Relaxed structures: R-3m RbLuS2(10-14) on P3121 Te(10-10)

3 cells of RbLuS2(10-14) on 4 of Te(10-10), with [20-2-1] along [1-210]; the film is strained by +0.8% and +0.5% in the plane and +0.1% along its normal. The learned potential PET-MAD placed the film on the substrate, for up to three pairs of terminations. DFT then relaxed up to 6 Å on each side of the interface, with the rest of the substrate held and the rest of the film rigid, and the same atoms of each slab alone.

The interface (21 Lu, 21 Rb, 42 S and 72 Te atoms), relaxed in r2SCAN+rVV10:
156
Lattice="8.9331 0 0 0 11.9007 0 0 0 56" pbc="T T F"
Te 2.749 5.838 6.79
Te 7.215 5.838 6.79
Te 2.749 11.788 6.79
Te 7.215 11.788 6.79
Te 1.069 1.902 7.702
Te 5.535 1.902 7.702
Te 1.069 7.852 7.702
Te 5.535 7.852 7.702
Te 2.817 3.876 8.814
Te 7.284 3.876 8.814
Te 2.817 9.826 8.814
Te 7.284 9.826 8.814
Te 0.573 5.936 10.71
Te 5.039 5.936 10.71
Te 0.573 11.886 10.71
Te 5.039 11.886 10.71
Te 3.282 1.983 11.723
Te 7.748 1.983 11.723
Te 3.282 7.934 11.723
Te 7.748 7.934 11.723
Te 0.592 3.967 12.749
Te 5.059 3.967 12.749
Te 0.592 9.917 12.749
Te 5.059 9.917 12.749
Te 2.826 0 14.566
Te 7.292 0 14.566
Te 2.826 5.95 14.566
Te 7.292 5.95 14.566
Te 1.048 1.983 15.592
Te 5.515 1.983 15.592
Te 1.048 7.934 15.592
Te 5.515 7.934 15.592
Te 2.826 3.967 16.618
Te 7.292 3.967 16.618
Te 2.826 9.917 16.618
Te 7.292 9.917 16.618
Te 0.592 0 18.434
Te 5.059 0 18.434
Te 0.592 5.95 18.434
Te 5.059 5.95 18.434
Te 3.282 1.983 19.46
Te 7.748 1.983 19.46
Te 3.282 7.934 19.46
Te 7.748 7.934 19.46
Te 0.592 3.967 20.486
Te 5.059 3.967 20.486
Te 0.592 9.917 20.486
Te 5.059 9.917 20.486
Te 2.826 0 22.302
Te 7.292 0 22.302
Te 2.826 5.95 22.302
Te 7.292 5.95 22.302
Te 1.048 1.983 23.328
Te 5.515 1.983 23.328
Te 1.048 7.934 23.328
Te 5.515 7.934 23.328
Te 7.233 3.985 24.348
Te 2.828 9.921 24.348
Te 7.292 9.9 24.322
Te 2.828 3.975 24.363
Te 0.584 0.042 26.017
Te 0.624 6.007 26.138
Te 5.094 11.816 26.232
Te 5.038 5.896 26.775
Te 3.316 1.841 27.202
Te 7.787 1.945 27.231
Te 7.798 7.936 27.281
Te 3.442 7.944 27.881
Te 0.668 3.964 28.049
Te 0.647 9.984 28.041
Te 4.972 3.683 28.563
Te 5.089 10.133 28.614
Rb 8.287 7.439 30.958
Rb 8.247 11.515 31.042
S 5.466 1.526 31.067
Rb 8.187 3.497 31.231
S 5.536 5.532 31.224
S 5.55 9.428 31.326
Lu 3.768 3.542 31.546
Lu 3.763 7.446 31.527
Lu 3.749 11.465 31.527
S 1.941 1.543 31.582
S 1.942 5.489 31.587
S 1.959 9.464 31.57
S 3.754 3.51 34.135
S 3.739 7.479 34.12
S 3.753 11.451 34.11
Rb 6.425 1.523 34.231
Lu 1.898 1.531 34.272
Lu 1.896 5.5 34.278
Rb 6.425 5.518 34.29
Lu 1.894 9.46 34.264
Rb 6.44 9.454 34.322
S 0.093 3.514 34.502
S 0.098 7.481 34.488
S 0.096 11.45 34.488
S 1.995 1.52 36.966
S 1.995 5.487 36.966
S 1.995 9.454 36.966
Lu 0.152 3.526 37.203
Rb 4.619 3.528 37.205
Lu 0.152 7.492 37.203
Rb 4.619 7.495 37.205
Lu 0.152 11.459 37.203
Rb 4.619 11.461 37.205
S 7.244 1.567 37.444
S 7.244 5.534 37.444
S 7.244 9.5 37.444
S 0.222 3.504 39.9
S 0.222 7.471 39.9
S 0.222 11.437 39.9
Rb 2.846 1.544 40.139
Lu 7.312 1.542 40.137
Rb 2.846 5.511 40.139
Lu 7.312 5.509 40.137
Rb 2.846 9.478 40.139
Lu 7.312 9.476 40.137
S 5.471 3.55 40.377
S 5.471 7.517 40.377
S 5.471 11.484 40.377
S 7.382 1.52 42.833
S 7.382 5.487 42.833
S 7.382 9.454 42.833
Rb 1.073 3.528 43.072
Lu 5.539 3.526 43.07
Rb 1.073 7.495 43.072
Lu 5.539 7.492 43.07
Rb 1.073 11.461 43.072
Lu 5.539 11.459 43.07
S 3.698 1.567 43.311
S 3.698 5.534 43.311
S 3.698 9.5 43.311
S 5.605 3.538 45.804
S 5.605 7.505 45.804
S 5.605 11.472 45.804
Lu 3.796 1.554 46.019
Rb 8.183 1.556 46.03
Lu 3.796 5.521 46.019
Rb 8.183 5.523 46.03
Lu 3.796 9.488 46.019
Rb 8.183 9.49 46.03
S 1.92 3.54 46.12
S 1.92 7.507 46.12
S 1.92 11.474 46.12
S 3.708 1.557 48.714
Lu 1.826 3.54 48.685
S 3.708 5.524 48.714
Lu 1.826 7.507 48.685
S 3.708 9.491 48.714
Lu 1.826 11.474 48.685
S 0.144 1.556 49.144
S 0.144 5.523 49.144
S 0.144 9.49 49.144
Rb 6.351 3.54 49.19
Rb 6.351 7.507 49.19
Rb 6.351 11.474 49.19

The strained slab of R-3m RbLuS2(10-14) alone (21 Lu, 21 Rb and 42 S atoms), relaxed in r2SCAN+rVV10:
84
Lattice="8.9331 0 0 0 11.9007 0 0 0 32" pbc="T T F"
Rb 8.284 3.5 6.943
Rb 8.284 7.467 6.942
Rb 8.284 11.434 6.936
S 5.538 1.516 7.008
S 5.538 5.483 7.01
S 5.538 9.45 7.01
S 1.999 1.515 7.441
S 1.999 5.483 7.441
S 2 9.449 7.441
Lu 3.858 3.499 7.471
Lu 3.859 7.466 7.471
Lu 3.858 11.433 7.471
S 3.775 3.499 10.026
S 3.775 7.466 10.026
S 3.775 11.433 10.026
Lu 1.911 1.515 10.14
Rb 6.457 1.517 10.129
Lu 1.911 5.482 10.14
Rb 6.457 5.484 10.132
Lu 1.911 9.449 10.14
Rb 6.456 9.45 10.132
S 0.116 3.501 10.349
S 0.116 7.467 10.349
S 0.116 11.434 10.348
S 2.007 1.506 12.837
S 2.007 5.473 12.837
S 2.007 9.44 12.837
Lu 0.164 3.511 13.074
Rb 4.63 3.514 13.076
Lu 0.164 7.478 13.074
Rb 4.63 7.48 13.076
Lu 0.164 11.445 13.074
Rb 4.63 11.447 13.076
S 7.255 1.552 13.315
S 7.255 5.519 13.315
S 7.255 9.486 13.315
S 0.234 3.489 15.771
S 0.234 7.456 15.771
S 0.234 11.423 15.771
Rb 2.857 1.53 16.01
Lu 7.324 1.528 16.008
Rb 2.857 5.497 16.01
Lu 7.324 5.495 16.008
Rb 2.857 9.464 16.01
Lu 7.324 9.462 16.008
S 5.482 3.536 16.248
S 5.482 7.503 16.248
S 5.482 11.47 16.248
S 7.394 1.506 18.704
S 7.394 5.473 18.704
S 7.394 9.44 18.704
Rb 1.084 3.514 18.943
Lu 5.551 3.511 18.941
Rb 1.084 7.48 18.943
Lu 5.551 7.478 18.941
Rb 1.084 11.447 18.943
Lu 5.551 11.445 18.941
S 3.709 1.552 19.182
S 3.709 5.519 19.182
S 3.709 9.486 19.182
S 5.617 3.524 21.675
S 5.617 7.491 21.675
S 5.617 11.458 21.675
Lu 3.807 1.54 21.89
Rb 8.194 1.542 21.901
Lu 3.807 5.507 21.89
Rb 8.194 5.509 21.901
Lu 3.807 9.474 21.89
Rb 8.194 9.476 21.901
S 1.932 3.526 21.991
S 1.932 7.493 21.991
S 1.932 11.46 21.991
S 3.719 1.543 24.585
Lu 1.838 3.526 24.556
S 3.719 5.51 24.585
Lu 1.838 7.493 24.556
S 3.719 9.476 24.585
Lu 1.838 11.46 24.556
S 0.156 1.542 25.015
S 0.156 5.509 25.015
S 0.156 9.476 25.015
Rb 6.362 3.526 25.061
Rb 6.362 7.493 25.061
Rb 6.362 11.46 25.061
